Relaxed structures: Fm-3m Au(111) on C2/c GdNbO4(010)

11 cells of Au(111) on 3 of GdNbO4(010), with [1-21] along [001]; the film is strained by +4.8% and −3.8% in the plane and −0.7% along its normal. The learned potential PET-MAD placed the film on the substrate, for up to three pairs of terminations. DFT then relaxed up to 6 Å on each side of the interface, with the rest of the substrate held and the rest of the film rigid, and the same atoms of each slab alone.

The strained slab of Fm-3m Au(111) alone (Au55), relaxed in r2SCAN+rVV10:
55
Lattice="5.095 0 0 1.1932 15.9298 0 0 0 23.04" pbc="T T F"
Au 1.883 1.046 6.819
Au 4.306 2.495 6.818
Au 1.635 3.943 6.817
Au 4.06 5.391 6.816
Au 1.39 6.838 6.816
Au 3.816 8.286 6.816
Au 1.146 9.733 6.816
Au 3.57 11.182 6.817
Au 5.996 12.628 6.817
Au 3.324 14.078 6.818
Au 5.748 15.526 6.819
Au 3.577 0.951 9.187
Au 0.905 2.4 9.187
Au 3.329 3.848 9.187
Au 0.659 5.296 9.187
Au 3.084 6.744 9.187
Au 5.509 8.192 9.187
Au 2.839 9.639 9.187
Au 5.263 11.087 9.187
Au 2.593 12.535 9.187
Au 5.018 13.983 9.187
Au 2.347 15.432 9.187
Au 0.159 0.852 11.519
Au 2.583 2.3 11.519
Au 5.008 3.749 11.519
Au 2.337 5.197 11.519
Au 4.761 6.645 11.519
Au 2.091 8.093 11.519
Au 4.515 9.541 11.519
Au 1.845 10.989 11.519
Au 4.269 12.437 11.519
Au 1.598 13.886 11.519
Au 4.023 15.334 11.519
Au 1.852 0.783 13.872
Au 4.276 2.231 13.872
Au 1.605 3.679 13.872
Au 4.03 5.128 13.872
Au 1.359 6.576 13.872
Au 3.784 8.024 13.872
Au 1.113 9.472 13.872
Au 3.538 10.92 13.872
Au 5.962 12.368 13.872
Au 3.291 13.817 13.872
Au 5.716 15.265 13.872
Au 3.548 0.706 16.279
Au 0.877 2.154 16.279
Au 3.302 3.602 16.279
Au 0.631 5.051 16.279
Au 3.056 6.499 16.279
Au 5.48 7.947 16.279
Au 2.809 9.395 16.279
Au 5.234 10.843 16.279
Au 2.563 12.291 16.279
Au 4.987 13.739 16.279
Au 2.317 15.188 16.279
